Relaxed structures from a DFT study of the etch step *GaF + HF(g) → *GaF-F + H (on 1 N) (HF splitting its H-F bond) on GaN(0001), with three F for every four top Ga atoms

They can include metastable forms and reference structures, such as a clean host or a free molecule. Learned potentials proposed many of the starting structures, and made any amorphous part.

A slab (F10Ga48H10N48), relaxed in r2SCAN+rVV10 with the first 57 atoms held:
116
Lattice="11.0056 0 0 -5.5028 9.5311 0 0 0 27.5" pbc="T T F"
H 1.827 0.012 6
H -0.903 1.589 6
H 1.827 3.165 6
H 7.33 3.189 6
H 4.599 4.766 6
H 7.33 6.342 6
H 1.827 6.366 6
H -0.903 7.943 6
H 1.827 9.519 6
N 7.339 0.003 7.02
N 4.586 1.589 6.953
N 10.085 1.589 7.02
N 1.836 3.18 7.02
N 7.339 3.174 7.02
N -0.917 4.766 6.953
N 4.582 4.766 7.02
N -3.667 6.357 7.02
N 1.836 6.351 7.02
N -0.921 7.943 7.02
N 4.586 7.943 6.953
N -3.667 9.528 7.02
Ga 3.708 0.068 7.603
Ga 0.917 1.589 7.64
Ga 6.341 1.589 7.603
Ga 3.708 3.109 7.603
Ga -1.795 3.245 7.603
Ga 0.839 4.766 7.603
Ga 6.42 4.766 7.64
Ga -1.795 6.286 7.603
Ga 3.708 6.422 7.603
Ga 0.917 7.943 7.64
Ga 6.341 7.943 7.603
Ga 3.708 9.463 7.603
N 3.668 0 9.559
N 9.171 0 9.559
N 0.917 1.589 9.559
N 6.42 1.589 9.559
N -1.834 3.177 9.559
N 3.668 3.177 9.559
N 0.917 4.766 9.559
N 6.42 4.766 9.559
N -1.834 6.354 9.559
N 3.668 6.354 9.559
N -4.586 7.943 9.559
N 0.917 7.943 9.559
Ga 1.834 0 10.197
Ga 7.337 0 10.197
Ga -0.917 1.589 10.197
Ga 4.586 1.589 10.197
Ga 1.834 3.177 10.197
Ga 7.337 3.177 10.197
Ga -0.917 4.766 10.197
Ga 4.586 4.766 10.197
Ga -3.669 6.354 10.197
Ga 1.834 6.354 10.197
Ga -0.917 7.943 10.197
Ga 4.586 7.943 10.197
N 4.607 1.58 12.134
N 1.831 3.144 12.108
N 7.328 3.178 12.149
N -0.928 4.738 12.107
N 4.571 4.793 12.117
N -3.671 6.378 12.106
N -0.893 7.95 12.126
N 1.833 0.004 12.157
N 7.328 0 12.184
N -0.913 1.591 12.172
N 1.833 6.356 12.155
N 4.586 7.939 12.185
Ga 3.673 3.178 12.702
Ga 0.911 4.733 12.718
Ga 6.412 4.796 12.728
Ga -1.825 6.348 12.689
Ga 9.167 0.006 12.827
Ga 0.925 1.586 12.845
Ga 9.156 3.181 12.822
Ga 3.654 6.352 12.839
Ga -4.569 7.945 12.827
Ga -1.824 9.529 12.783
Ga 6.419 1.603 12.852
Ga 0.916 7.929 12.85
N 3.688 3.197 14.587
N 0.882 4.644 14.606
N 6.381 4.888 14.616
N -1.804 6.325 14.569
N -1.783 9.522 14.718
N 9.168 0.006 14.793
N 0.949 1.59 14.824
N 9.122 3.204 14.798
N -4.54 7.943 14.805
N 0.909 7.886 14.839
N 6.413 1.647 14.861
N 3.627 6.338 14.871
Ga 1.937 3.191 15.348
Ga 4.597 4.701 15.317
Ga -0.91 4.811 15.295
Ga -3.544 6.34 15.337
Ga -0.976 7.868 15.344
Ga 4.597 7.94 15.338
Ga -0.921 1.621 15.411
Ga 4.521 1.648 15.351
Ga 7.25 3.371 15.418
Ga 1.716 6.163 15.43
Ga 1.816 9.528 15.433
Ga 1.924 0.012 15.466
F 7.976 4.924 16.643
F -0.013 5.935 16.647
F 3.18 1.686 16.695
F 5.458 3.625 16.675
F 2.446 4.573 16.66
F -2.318 7.751 16.687
F -0.95 1.832 17.164
F 4.87 8.038 17.181
F 1.654 9.442 17.188
F -4.31 9.455 17.271
H 5.855 8.824 17.35

A slab (F10Ga48H10N48), relaxed in r2SCAN+rVV10 with the first 57 atoms held:
116
Lattice="11.0056 0 0 -5.5028 9.5311 0 0 0 27.5" pbc="T T F"
H 1.827 0.012 6
H -0.903 1.589 6
H 1.827 3.165 6
H 7.33 3.189 6
H 4.599 4.766 6
H 7.33 6.342 6
H 1.827 6.366 6
H -0.903 7.943 6
H 1.827 9.519 6
N 7.339 0.003 7.02
N 4.586 1.589 6.953
N 10.085 1.589 7.02
N 1.836 3.18 7.02
N 7.339 3.174 7.02
N -0.917 4.766 6.953
N 4.582 4.766 7.02
N -3.667 6.357 7.02
N 1.836 6.351 7.02
N -0.921 7.943 7.02
N 4.586 7.943 6.953
N -3.667 9.528 7.02
Ga 3.708 0.068 7.603
Ga 0.917 1.589 7.64
Ga 6.341 1.589 7.603
Ga 3.708 3.109 7.603
Ga -1.795 3.245 7.603
Ga 0.839 4.766 7.603
Ga 6.42 4.766 7.64
Ga -1.795 6.286 7.603
Ga 3.708 6.422 7.603
Ga 0.917 7.943 7.64
Ga 6.341 7.943 7.603
Ga 3.708 9.463 7.603
N 3.668 0 9.559
N 9.171 0 9.559
N 0.917 1.589 9.559
N 6.42 1.589 9.559
N -1.834 3.177 9.559
N 3.668 3.177 9.559
N 0.917 4.766 9.559
N 6.42 4.766 9.559
N -1.834 6.354 9.559
N 3.668 6.354 9.559
N -4.586 7.943 9.559
N 0.917 7.943 9.559
Ga 1.834 0 10.197
Ga 7.337 0 10.197
Ga -0.917 1.589 10.197
Ga 4.586 1.589 10.197
Ga 1.834 3.177 10.197
Ga 7.337 3.177 10.197
Ga -0.917 4.766 10.197
Ga 4.586 4.766 10.197
Ga -3.669 6.354 10.197
Ga 1.834 6.354 10.197
Ga -0.917 7.943 10.197
Ga 4.586 7.943 10.197
N 4.608 1.614 12.121
N 1.836 3.156 12.132
N 7.347 3.163 12.137
N -0.951 4.752 12.127
N 4.571 4.797 12.115
N -3.684 6.381 12.11
N -0.898 7.934 12.124
N 1.839 0.006 12.153
N -0.902 1.589 12.183
N 1.825 6.349 12.152
N 4.591 7.932 12.17
N 1.826 9.514 12.167
Ga 3.704 0.014 12.724
Ga 0.888 4.741 12.734
Ga 6.416 4.777 12.71
Ga -1.859 6.358 12.743
Ga 0.943 1.584 12.842
Ga 6.424 1.589 12.818
Ga 3.685 3.205 12.752
Ga 9.162 3.176 12.833
Ga 3.649 6.354 12.84
Ga 0.91 7.92 12.841
Ga -4.574 7.952 12.835
Ga 3.668 9.516 12.803
N 3.797 0.039 14.618
N 0.815 4.665 14.63
N 6.412 4.794 14.573
N -1.908 6.374 14.647
N 3.707 3.26 14.666
N 6.432 1.591 14.787
N 9.149 3.164 14.849
N 3.595 6.354 14.833
N 0.887 7.878 14.842
N -4.542 7.988 14.82
N 3.675 9.502 14.75
N 0.985 1.582 14.87
Ga -0.902 1.565 15.317
Ga 1.925 3.246 15.331
Ga -1.008 7.91 15.315
Ga 4.56 1.686 15.351
Ga 7.241 3.283 15.389
Ga 4.679 4.796 15.426
Ga -0.998 4.857 15.368
Ga 1.707 6.173 15.408
Ga 7.29 6.286 15.424
Ga 4.617 7.9 15.388
Ga -3.446 9.528 15.404
Ga 1.825 9.506 15.379
F 5.605 3.335 16.633
F 8.116 4.886 16.635
F 3.146 1.49 16.68
F 2.388 4.592 16.693
F -0.085 5.979 16.682
F 5.592 6.12 16.651
F -2.442 8.181 16.675
F 10.097 1.271 17.176
F 4.586 8.505 17.245
F 1.806 9.529 17.153
H 10.023 0.042 17.323

A slab (F10Ga48H10N48), relaxed in r2SCAN+rVV10 with the first 57 atoms held:
116
Lattice="11.0056 0 0 -5.5028 9.5311 0 0 0 27.5" pbc="T T F"
H 1.827 0.012 6
H -0.903 1.589 6
H 1.827 3.165 6
H 7.33 3.189 6
H 4.599 4.766 6
H 7.33 6.342 6
H 1.827 6.366 6
H -0.903 7.943 6
H 1.827 9.519 6
N 7.339 0.003 7.02
N 4.586 1.589 6.953
N 10.085 1.589 7.02
N 1.836 3.18 7.02
N 7.339 3.174 7.02
N -0.917 4.766 6.953
N 4.582 4.766 7.02
N -3.667 6.357 7.02
N 1.836 6.351 7.02
N -0.921 7.943 7.02
N 4.586 7.943 6.953
N -3.667 9.528 7.02
Ga 3.708 0.068 7.603
Ga 0.917 1.589 7.64
Ga 6.341 1.589 7.603
Ga 3.708 3.109 7.603
Ga -1.795 3.245 7.603
Ga 0.839 4.766 7.603
Ga 6.42 4.766 7.64
Ga -1.795 6.286 7.603
Ga 3.708 6.422 7.603
Ga 0.917 7.943 7.64
Ga 6.341 7.943 7.603
Ga 3.708 9.463 7.603
N 3.668 0 9.559
N 9.171 0 9.559
N 0.917 1.589 9.559
N 6.42 1.589 9.559
N -1.834 3.177 9.559
N 3.668 3.177 9.559
N 0.917 4.766 9.559
N 6.42 4.766 9.559
N -1.834 6.354 9.559
N 3.668 6.354 9.559
N -4.586 7.943 9.559
N 0.917 7.943 9.559
Ga 1.834 0 10.197
Ga 7.337 0 10.197
Ga -0.917 1.589 10.197
Ga 4.586 1.589 10.197
Ga 1.834 3.177 10.197
Ga 7.337 3.177 10.197
Ga -0.917 4.766 10.197
Ga 4.586 4.766 10.197
Ga -3.669 6.354 10.197
Ga 1.834 6.354 10.197
Ga -0.917 7.943 10.197
Ga 4.586 7.943 10.197
N 4.588 1.58 12.144
N 7.364 3.174 12.121
N -0.949 4.768 12.137
N 4.587 4.751 12.104
N 1.805 6.339 12.098
N 7.31 6.369 12.11
N 4.564 7.946 12.14
N -0.914 7.973 12.13
N 1.866 9.521 12.13
N -0.884 1.59 12.216
N 1.841 3.176 12.176
N -3.667 9.529 12.211
Ga 6.438 1.58 12.743
Ga 6.42 4.758 12.717
Ga 3.637 6.329 12.718
Ga -1.86 6.389 12.716
Ga 0.932 7.933 12.749
Ga -1.83 3.182 12.842
Ga 3.702 3.173 12.811
Ga 0.881 4.777 12.775
Ga 6.384 7.93 12.792
Ga 3.685 0.012 12.869
Ga 0.958 1.596 12.898
Ga 3.68 9.526 12.857
N 6.544 1.582 14.635
N 6.413 4.737 14.613
N 3.55 6.23 14.593
N -1.926 6.47 14.619
N 0.786 4.818 14.708
N 6.208 7.719 14.741
N 0.959 7.908 14.656
N 3.822 0.039 14.843
N -1.828 3.217 14.85
N 3.755 3.176 14.762
N 1.02 1.699 14.938
N 3.699 9.503 14.864
H -4.425 8.53 15.208
Ga 7.293 3.207 15.318
Ga 1.925 3.416 15.329
Ga 4.624 4.811 15.323
Ga 7.306 6.239 15.347
Ga -0.828 7.897 15.3
Ga 1.793 9.485 15.349
Ga -1.04 4.939 15.365
Ga 1.805 6.329 15.437
Ga 4.359 7.724 15.436
Ga -0.881 1.601 15.469
Ga 4.84 1.661 15.553
Ga 2.3 0.585 15.849
F -0.254 6.493 16.631
F 6.015 0.143 16.743
F 5.91 3.024 16.694
F 2.392 4.665 16.716
F -2.822 5.163 16.682
F 5.173 6.085 16.669
F 2.791 7.596 16.688
F 3.402 1.633 16.961
F -3.792 8.869 16.967
F -0.939 1.678 17.233

A slab (F10Ga48H10N48), relaxed in r2SCAN+rVV10 with the first 57 atoms held:
116
Lattice="11.0056 0 0 -5.5028 9.5311 0 0 0 27.5" pbc="T T F"
H 1.827 0.012 6
H -0.903 1.589 6
H 1.827 3.165 6
H 7.33 3.189 6
H 4.599 4.766 6
H 7.33 6.342 6
H 1.827 6.366 6
H -0.903 7.943 6
H 1.827 9.519 6
N 7.339 0.003 7.02
N 4.586 1.589 6.953
N 10.085 1.589 7.02
N 1.836 3.18 7.02
N 7.339 3.174 7.02
N -0.917 4.766 6.953
N 4.582 4.766 7.02
N -3.667 6.357 7.02
N 1.836 6.351 7.02
N -0.921 7.943 7.02
N 4.586 7.943 6.953
N -3.667 9.528 7.02
Ga 3.708 0.068 7.603
Ga 0.917 1.589 7.64
Ga 6.341 1.589 7.603
Ga 3.708 3.109 7.603
Ga -1.795 3.245 7.603
Ga 0.839 4.766 7.603
Ga 6.42 4.766 7.64
Ga -1.795 6.286 7.603
Ga 3.708 6.422 7.603
Ga 0.917 7.943 7.64
Ga 6.341 7.943 7.603
Ga 3.708 9.463 7.603
N 3.668 0 9.559
N 9.171 0 9.559
N 0.917 1.589 9.559
N 6.42 1.589 9.559
N -1.834 3.177 9.559
N 3.668 3.177 9.559
N 0.917 4.766 9.559
N 6.42 4.766 9.559
N -1.834 6.354 9.559
N 3.668 6.354 9.559
N -4.586 7.943 9.559
N 0.917 7.943 9.559
Ga 1.834 0 10.197
Ga 7.337 0 10.197
Ga -0.917 1.589 10.197
Ga 4.586 1.589 10.197
Ga 1.834 3.177 10.197
Ga 7.337 3.177 10.197
Ga -0.917 4.766 10.197
Ga 4.586 4.766 10.197
Ga -3.669 6.354 10.197
Ga 1.834 6.354 10.197
Ga -0.917 7.943 10.197
Ga 4.586 7.943 10.197
N -0.907 1.601 12.15
N 4.588 1.595 12.105
N 1.824 3.148 12.113
N 7.314 3.186 12.134
N -0.917 4.757 12.099
N 4.565 4.799 12.133
N -3.674 6.364 12.149
N -0.889 7.943 12.117
N 1.841 6.348 12.162
N 4.592 7.95 12.223
N -3.67 9.504 12.167
N 1.841 9.522 12.154
Ga 3.696 0.003 12.749
Ga 3.662 3.187 12.73
Ga -1.81 6.347 12.732
Ga 9.176 0.028 12.805
Ga 0.937 1.569 12.811
Ga 6.402 1.58 12.759
Ga -1.848 3.204 12.751
Ga 0.906 4.735 12.757
Ga 6.385 4.788 12.776
Ga 0.923 7.93 12.821
Ga 3.657 6.36 12.892
Ga -4.575 7.929 12.896
N 3.633 3.153 14.609
N -1.728 6.328 14.618
N 3.784 0.008 14.653
N 6.371 1.601 14.706
N 9.092 3.27 14.689
N 0.871 4.655 14.654
N 6.353 4.803 14.714
N 9.073 0.294 14.765
N 0.952 1.529 14.778
N 0.931 7.925 14.795
N 3.608 6.298 14.881
N -4.459 7.868 14.943
Ga 7.251 3.215 15.17
Ga -0.853 1.825 15.317
Ga -0.944 7.906 15.341
H 4.069 9.108 15.271
Ga 2.034 0.002 15.449
Ga 7.25 0.036 15.393
Ga 4.529 1.662 15.365
Ga 1.875 3.172 15.374
Ga -3.462 6.212 15.364
Ga 1.703 6.221 15.389
Ga -0.903 4.783 15.491
Ga 4.514 4.592 15.553
Ga 4.922 7.32 15.829
F 2.84 1.344 16.673
F -0.318 3.031 16.718
F 5.254 3.061 16.659
F 2.642 4.374 16.704
F -2.661 5.043 16.689
F 0.19 6.08 16.691
F -2.224 8.028 16.736
F 5.271 5.85 16.948
F 4.537 8.61 16.99
F 6.989 0.136 17.137
